Relaxed structures: Fm-3m Na2O(111) on R-3m Al4C3(0001)

3 cells of Na2O(111) on 4 of Al4C3(0001), with [11-2] along [1-210]; the film is strained by −0.4% and −0.4% in the plane and +0.4% along its normal. The learned potential PET-MAD placed the film on the substrate, for up to three pairs of terminations. DFT then relaxed up to 6 Å on each side of the interface, with the rest of the substrate held and the rest of the film rigid, and the same atoms of each slab alone.

The interface (48 Al, 36 C, 36 Na and 18 O atoms), relaxed in r2SCAN+rVV10:
138
Lattice="6.6608 0 0 -3.3304 5.7685 0 0 0 56" pbc="T T F"
Al -0.002 1.918 6.521
Al 3.329 1.918 6.521
Al -1.667 4.802 6.521
Al 1.663 4.802 6.521
C 1.663 2.879 6.758
C 4.994 2.879 6.758
C -0.002 5.763 6.758
C 3.329 5.763 6.758
Al -1.663 2.881 8.699
Al 1.667 2.881 8.699
Al -3.329 5.765 8.699
Al 0.002 5.765 8.699
C 0 1.919 9.706
C 3.33 1.919 9.706
C -1.665 4.804 9.706
C 1.665 4.804 9.706
Al 1.667 0.957 10.687
Al 4.997 0.957 10.687
Al 0.001 3.841 10.687
Al 3.332 3.841 10.687
C 1.665 0.961 12.597
C 4.996 0.961 12.597
C 0 3.846 12.597
C 3.33 3.846 12.597
Al 0 1.923 12.934
Al 3.33 1.923 12.934
Al -1.665 4.807 12.934
Al 1.665 4.807 12.934
Al 1.665 0.961 14.752
Al 4.996 0.961 14.752
Al 0 3.846 14.752
Al 3.33 3.846 14.752
C 0 1.923 15.09
C 3.33 1.923 15.09
C -1.665 4.807 15.09
C 1.665 4.807 15.09
Al 0 1.923 17.002
Al 3.33 1.923 17.002
Al -1.665 4.807 17.002
Al 1.665 4.807 17.002
C 1.665 0.961 17.993
C 4.996 0.961 17.993
C 0 3.846 17.993
C 3.33 3.846 17.993
Al 0 0 18.984
Al 3.33 0 18.984
Al -1.665 2.884 18.984
Al 1.665 2.884 18.984
C 0 0 20.896
C 3.33 0 20.896
C -1.665 2.884 20.896
C 1.665 2.884 20.896
Al 1.665 0.961 21.233
Al 4.996 0.961 21.233
Al 0 3.846 21.233
Al 3.33 3.846 21.233
Al 0 0 23.052
Al 3.33 0 23.052
Al -1.665 2.884 23.052
Al 1.665 2.884 23.052
C 1.665 0.961 23.389
C 4.996 0.961 23.389
C 0 3.846 23.389
C 3.33 3.846 23.389
Al 1.673 0.955 25.295
Al 4.998 0.971 25.295
Al 0 3.845 25.326
Al 3.321 3.842 25.295
C 0 0 26.264
C 3.325 0.001 26.303
C 1.67 2.888 26.304
C 4.997 2.879 26.303
Al 3.331 1.922 27.24
Al 0.032 1.845 27.315
Al -1.749 4.819 27.315
Al 1.717 4.873 27.315
C 0.057 1.895 29.249
C 3.332 1.921 29.172
C -1.719 4.772 29.248
C 1.662 4.87 29.248
Al -1.621 2.837 29.277
Al 1.685 2.945 29.278
Al -0.063 5.752 29.277
Al -0.001 0.001 29.945
O 6.658 0.003 31.833
Na 1.11 2.045 31.826
Na -2.137 3.778 31.822
Na 1 5.747 31.826
O 3.323 1.933 32.958
O -0.009 3.856 32.958
Na 2.223 0.021 33.513
Na 5.522 1.949 33.535
Na 2.215 3.84 33.513
Na 3.315 1.935 35.215
Na -0.007 3.863 35.208
Na 6.651 0.011 35.441
O 2.175 0.013 36.034
O 5.557 1.906 36.033
O 2.227 3.888 36.034
Na 4.38 0.013 36.825
Na 1.123 1.98 36.825
Na 4.456 3.815 36.824
Na 2.209 0.014 38.418
Na 5.54 1.937 38.418
Na 2.209 3.86 38.418
O 4.429 0.014 39.209
O 1.099 1.937 39.209
O 4.429 3.86 39.209
Na 6.65 0.014 40.001
Na 3.319 1.937 40.001
Na -0.011 3.86 40.001
Na 4.429 0.014 41.583
Na 1.099 1.937 41.583
Na 4.429 3.86 41.583
O 6.65 0.014 42.375
O 3.319 1.937 42.375
O -0.011 3.86 42.375
Na 2.209 0.014 43.166
Na 5.54 1.937 43.166
Na 2.209 3.86 43.166
Na 6.65 0.014 44.749
Na 3.319 1.937 44.749
Na -0.011 3.86 44.749
O 2.212 0.014 45.538
O -1.118 1.937 45.538
O 2.212 3.86 45.538
Na 4.429 0.014 46.322
Na 1.099 1.936 46.322
Na 4.429 3.859 46.322
Na 2.214 0.016 47.9
Na -1.117 1.939 47.9
Na 2.214 3.862 47.9
O 4.433 0.017 48.709
O 1.103 1.939 48.709
O -2.228 3.862 48.709
Na -0.007 0.015 49.537
Na 3.323 1.938 49.537
Na -0.007 3.86 49.537

The strained slab of Fm-3m Na2O(111) alone (36 Na and 18 O atoms), relaxed in r2SCAN+rVV10:
54
Lattice="6.6608 0 0 -3.3304 5.7685 0 0 0 30.72" pbc="T T F"
Na 4.43 0.012 6.609
Na 1.099 1.935 6.609
Na 4.43 3.857 6.609
O 6.65 0.012 7.429
O 3.32 1.935 7.429
O -0.011 3.857 7.429
Na 2.21 0.012 8.222
Na 5.54 1.935 8.222
Na 2.21 3.858 8.222
Na 6.65 0.013 9.806
Na 3.319 1.936 9.805
Na -0.011 3.859 9.806
O 2.209 0.014 10.604
O 5.54 1.937 10.604
O 2.209 3.859 10.604
Na 4.43 0.014 11.396
Na 1.099 1.937 11.396
Na 4.43 3.86 11.396
Na 2.209 0.015 12.979
Na 5.539 1.938 12.979
Na 2.209 3.861 12.979
O 4.429 0.015 13.77
O 1.099 1.938 13.77
O 4.429 3.861 13.77
Na 6.65 0.015 14.561
Na 3.319 1.938 14.561
Na -0.011 3.861 14.561
Na 4.429 0.015 16.144
Na 1.099 1.938 16.144
Na 4.429 3.861 16.144
O 6.65 0.015 16.936
O 3.319 1.938 16.936
O -0.011 3.861 16.936
Na 2.209 0.015 17.727
Na 5.539 1.938 17.727
Na 2.209 3.861 17.727
Na 6.65 0.015 19.31
Na 3.319 1.938 19.31
Na -0.011 3.861 19.31
O 2.212 0.015 20.099
O -1.118 1.938 20.099
O 2.212 3.861 20.099
Na 4.429 0.015 20.883
Na 1.099 1.938 20.883
Na 4.429 3.86 20.883
Na 2.214 0.017 22.461
Na -1.117 1.94 22.461
Na 2.214 3.863 22.461
O 4.433 0.018 23.27
O 1.103 1.94 23.27
O -2.228 3.863 23.27
Na -0.007 0.016 24.098
Na 3.323 1.939 24.098
Na -0.007 3.861 24.098
